Relaxed surfaces of AuSi2P3 (Cc)

Miller indices refer to the conventional cell with roughly a = 6.5 Å, b = 11.4 Å, c = 6.5 Å, beta = 108.3°. A slab's termination, or an adsorbate's site, needn't be the most stable one. Unless it was free, the lattice is the bulk crystal's, which may come from another functional.

A (101) slab (12 Au, 36 P and 24 Si atoms), relaxed in r2SCAN+rVV10 with the first 24 atoms held:
72
Lattice="10.5691 0 0 0 11.347 0 0 0 23.811" pbc="T T F"
P 1.229 1.012 10.898
Si 5.279 2.833 10.915
Si 10.564 2.841 10.915
P 6.513 4.662 10.898
P 1.332 8.337 10.917
P 6.617 8.683 10.917
P 6.509 0.932 11.019
P 1.224 4.742 11.019
Si 10.444 6.591 11.013
Au 5.256 6.724 10.97
Au 10.541 10.297 10.97
Si 5.16 10.43 11.013
P 9.26 2.664 12.811
P 3.976 3.01 12.811
P 9.157 6.685 12.792
Si 2.638 8.506 12.81
Si 7.923 8.514 12.81
P 3.872 10.335 12.792
Si 7.803 0.917 12.908
Au 2.615 1.05 12.864
Au 7.9 4.623 12.864
Si 2.519 4.756 12.908
P 3.868 6.605 12.913
P 9.152 10.416 12.913
P 6.492 1.073 6.391
P 1.208 4.601 6.391
P 6.636 8.276 7.193
P 1.351 8.744 7.193
P 1.343 0.955 7.3
P 6.628 4.719 7.3
Au 0.316 6.556 7.41
Au 5.6 10.465 7.41
Si 5.773 2.608 7.716
Si 0.489 3.065 7.716
Si 5.587 6.572 8.1
Si 0.302 10.449 8.1
Au 7.506 1.146 8.753
Au 2.221 4.527 8.753
P 3.622 6.522 8.981
Si 2.582 8.505 9.002
Si 7.866 8.516 9.002
P 8.907 10.499 8.981
P 3.972 2.725 9.101
P 9.257 2.948 9.101
P 9.196 6.654 9.126
P 3.912 10.367 9.126
Si 2.619 0.898 9.157
Si 7.903 4.776 9.157
P 6.464 0.976 14.727
P 1.18 4.698 14.727
P 6.615 8.444 14.655
P 1.33 8.576 14.655
P 1.182 0.914 14.803
Si 10.512 2.818 14.752
Si 5.227 2.856 14.752
P 6.467 4.76 14.803
Si 5.191 6.638 14.842
Si 10.476 10.383 14.842
Au 10.108 6.553 15.004
Au 4.823 10.468 15.004
Si 3.043 0.867 16.038
Si 8.328 4.806 16.038
Si 8.446 8.185 15.978
Si 3.162 8.836 15.978
Au 8.327 0.811 16.225
Au 3.043 4.862 16.225
P 4.08 2.718 16.639
P 9.364 2.956 16.639
P 4.108 6.944 16.735
P 9.393 10.077 16.735
P 8.989 6.5 17.291
P 3.705 10.521 17.291

A (010) slab (4 Au, 12 P and 8 Si atoms), relaxed in r2SCAN+rVV10 with the first 8 atoms held:
24
Lattice="6.504 0 0 -2.0872 6.156 0 0 0 23.7327" pbc="T T F"
Au 2.156 3.062 10.816
Si 6.398 0.075 10.949
P -0.116 2.271 10.854
P 2.159 5.449 10.935
Si 3.146 0.075 12.784
P -1.093 5.449 12.798
P 3.136 2.271 12.878
Au 5.408 3.062 12.917
P -0.041 2.471 7.07
P 1.992 5.323 7.146
Au 6.148 0.197 7.678
Si 1.755 3.318 7.998
P 3.375 2.184 8.911
Si -1.02 3.015 8.964
Si 1.125 6.079 9.014
P -1.021 5.298 9.23
P 2.232 5.298 14.502
Si 4.377 6.079 14.719
P 0.123 2.184 14.822
Si 2.232 3.015 14.769
Si 5.007 3.318 15.735
Au 2.896 0.197 16.054
P -1.26 5.323 16.586
P 3.211 2.471 16.663

A (13-3) slab (12 Au, 36 P and 24 Si atoms), relaxed in r2SCAN+rVV10 with the first 24 atoms held:
72
Lattice="11.2808 0 0 -3.7689 10.7065 0 0 0 23.8256" pbc="T T F"
P 7.927 1.945 10.901
P 4.351 2.128 10.938
Si 2.503 3.318 10.925
Au 9.895 3.294 10.934
P 4.28 7.387 10.872
P 0.628 2.006 10.968
Si 6.146 3.41 10.977
P 8.13 7.339 10.954
Si 2.527 8.711 10.953
Si -1.383 8.757 10.973
Au 6.236 8.796 11.038
P 0.577 7.543 11.073
Si 0.677 0.679 12.834
P 2.309 4.619 12.782
P 6.291 4.68 12.849
P -1.267 4.802 12.818
Au 4.277 5.968 12.814
Si 8.165 5.992 12.805
P 2.512 10.013 12.835
P -1.338 10.061 12.752
Si 8.048 0.725 12.854
Au 4.387 0.763 12.919
Si 0.528 6.084 12.858
P 6.239 10.217 12.954
P 4.213 2.128 6.394
P 0.543 7.644 6.502
P 4.093 7.07 7.05
P 8.18 7.126 7.086
P 8.2 2.001 7.228
P 0.616 1.992 7.363
Au 6.084 3.132 7.484
Au 6.109 8.269 7.533
Si 2.697 2.88 7.713
Si -1.246 8.165 7.703
Si 2.289 8.181 7.764
Si 9.977 2.94 8.158
Au 4.175 1.067 8.735
Au 0.592 6.529 8.804
Si 8.111 0.65 8.978
Si 8.096 6.078 9.037
P 6.173 10.111 9.028
Si 0.5 0.604 9.119
P 2.456 4.694 9.105
P -1.252 4.923 9.059
Si 4.296 6.106 9.054
P -1.344 9.971 9.085
P 2.35 10.082 9.07
P 6.203 4.82 9.163
P 8.017 7.301 14.638
P 0.631 1.93 14.699
P 8.156 2.097 14.709
P 4.36 2.357 14.731
P 0.58 7.39 14.695
Si 2.352 3.418 14.761
Si 6.372 3.438 14.784
P 4.379 7.446 14.766
Si 2.578 8.707 14.758
Si 6.155 8.78 14.834
Au -1.387 8.914 14.925
Au -1.343 3.89 15.037
Si 4.357 0.388 15.74
Si 0.894 0.032 15.951
Si 0.374 5.525 16.031
Si 8.161 5.539 16.096
Au 8.334 0.218 16.186
Au 4.307 5.614 16.251
P 2.352 10.016 16.52
P 2.231 4.494 16.677
P 6.362 4.455 16.75
P 6.581 9.76 16.778
P -1.024 10.293 17.025
P -1.351 5.071 17.344

A (11-1) slab (6 Au, 18 P and 12 Si atoms), relaxed in r2SCAN+rVV10 with the first 12 atoms held:
36
Lattice="6.5385 0 0 -2.1929 7.2522 0 0 0 27.4129" pbc="T T F"
Au 5.185 3.587 11.931
Si 4.256 7.219 11.901
P 2.92 2.958 12.338
P 2.124 6.675 12.484
Si 3.087 1.03 13.592
Si 1.998 4.658 13.596
P 0.971 0.281 13.904
P -0.093 4.043 13.942
Si -1.21 5.563 15.07
Au -0.05 2.001 15.214
P 4.171 1.375 15.483
P 3.181 4.907 15.512
P 3.776 7.178 7.334
Si 0.532 5.178 7.609
Au 1.76 0.19 7.682
P 5.322 3.747 7.657
Si 5.369 1.67 8.704
Si 4.068 5.375 8.734
P 3.267 1.147 9.205
P 2.013 4.522 9.174
Si 2.006 2.579 10.287
Au 0.94 6.288 10.445
P -0.127 1.93 10.723
P -1.386 5.632 10.698
Si 3.182 2.939 16.689
Au 2.287 6.709 16.926
P -0.153 5.903 17.031
P 1.05 2.372 17.309
Si 1.177 0.3 18.388
Si -0.106 4.093 18.428
P 4.322 3.086 18.676
Si 4.214 0.827 18.959
P 3.625 6.641 19.053
Au 2.685 4.437 19.731
P 2.493 0.072 20.2
P 0.509 5.061 20.4
